Relaxed crystal structures

Mn4NBr5 (P31m), relaxed in r2SCAN+U+rVV10:
{"group": "P31m", "cell": {"a": 6.82, "c": 6.306}, "sites": [["N", "1a", 0, 0, 0], ["Mn", "1a", 0, 0, 0.3184], ["Mn", "3c", 0.2701, 0, 0.886], ["Br", "2b", "1/3", "2/3", 0.0153], ["Br", "3c", 0.3385, 0, 0.4947]]}

MnBr2 (Ibam), relaxed in r2SCAN+U+rVV10:
{"group": "Ibam", "cell": {"a": 8.696, "b": 6.415, "c": 6.649}, "sites": [["Mn", "4a", 0, 0, 0.25], ["Br", "8j", 0.1341, 0.2359, 0]]}

Mn2MoBr7 (P2/c), relaxed in r2SCAN+U+rVV10:
{"group": "P2/c", "cell": {"a": 12.805, "b": 7.668, "c": 6.592, "beta": 90.62}, "sites": [["Mo", "2a", 0, 0, 0], ["Mn", "2f", 0.5, 0.8756, 0.25], ["Mn", "2f", 0.5, 0.3769, 0.25], ["Br", "2e", 0, 0.2679, 0.25], ["Br", "4g", 0.1373, 0.8636, 0.2529], ["Br", "4g", 0.3806, 0.8736, 0.5813], ["Br", "4g", 0.3795, 0.375, 0.5802]]}

Mn2WBr7 (P2), relaxed in r2SCAN+U+rVV10:
{"group": "P2", "cell": {"a": 12.792, "b": 7.666, "c": 6.599, "beta": 90.64}, "sites": [["W", "2e", 0, 0, 0.24], ["Mn", "1c", 0.5, 0.8716, 0], ["Mn", "1c", 0.5, 0.3726, 0], ["Mn", "1d", 0.5, 0.1231, 0.5], ["Mn", "1d", 0.5, 0.6215, 0.5], ["Br", "1a", 0, 0.2722, 0], ["Br", "2e", 0.1392, 0.8602, 0.003], ["Br", "1b", 0, 0.7379, 0.5], ["Br", "2e", 0.1348, 0.133, 0.503], ["Br", "2e", 0.3806, 0.8716, 0.3312], ["Br", "2e", 0.3793, 0.3728, 0.33], ["Br", "2e", 0.3805, 0.1229, 0.831], ["Br", "2e", 0.3795, 0.6214, 0.8301]]}

MnTi2Br6 (C2/m), relaxed in r2SCAN+U+rVV10:
{"group": "C2/m", "cell": {"a": 20.162, "b": 3.884, "c": 6.22, "beta": 90.16}, "sites": [["Mn", "2a", 0, 0, 0], ["Ti", "4i", 0.3333, 0, -0.0006], ["Br", "4i", 0.5546, 0, 0.243], ["Br", "4i", 0.2221, 0, 0.2455], ["Br", "4i", 0.8894, 0, 0.2433]]}

MnWBr5 (C2221), relaxed in r2SCAN+U+rVV10:
{"group": "C222_1", "cell": {"a": 20.814, "b": 6.357, "c": 6.2}, "sites": [["W", "4a", -0.0004, 0, 0], ["Mn", "4a", 0.2395, 0, 0], ["Br", "4b", 0, 0.3271, 0.25], ["Br", "8c", 0.0864, 0.8275, 0.249], ["Br", "8c", 0.1913, 0.2933, 0.235]]}

MnWBr5 (C2221), relaxed in r2SCAN+U+rVV10:
{"group": "C222_1", "cell": {"a": 20.319, "b": 6.324, "c": 6.522}, "sites": [["W", "4a", -0.0006, 0, 0], ["Mn", "4a", 0.2399, 0, 0], ["Br", "4b", 0, 0.321, 0.25], ["Br", "8c", 0.0866, 0.8295, 0.2483], ["Br", "8c", 0.1932, 0.2992, 0.2297]]}
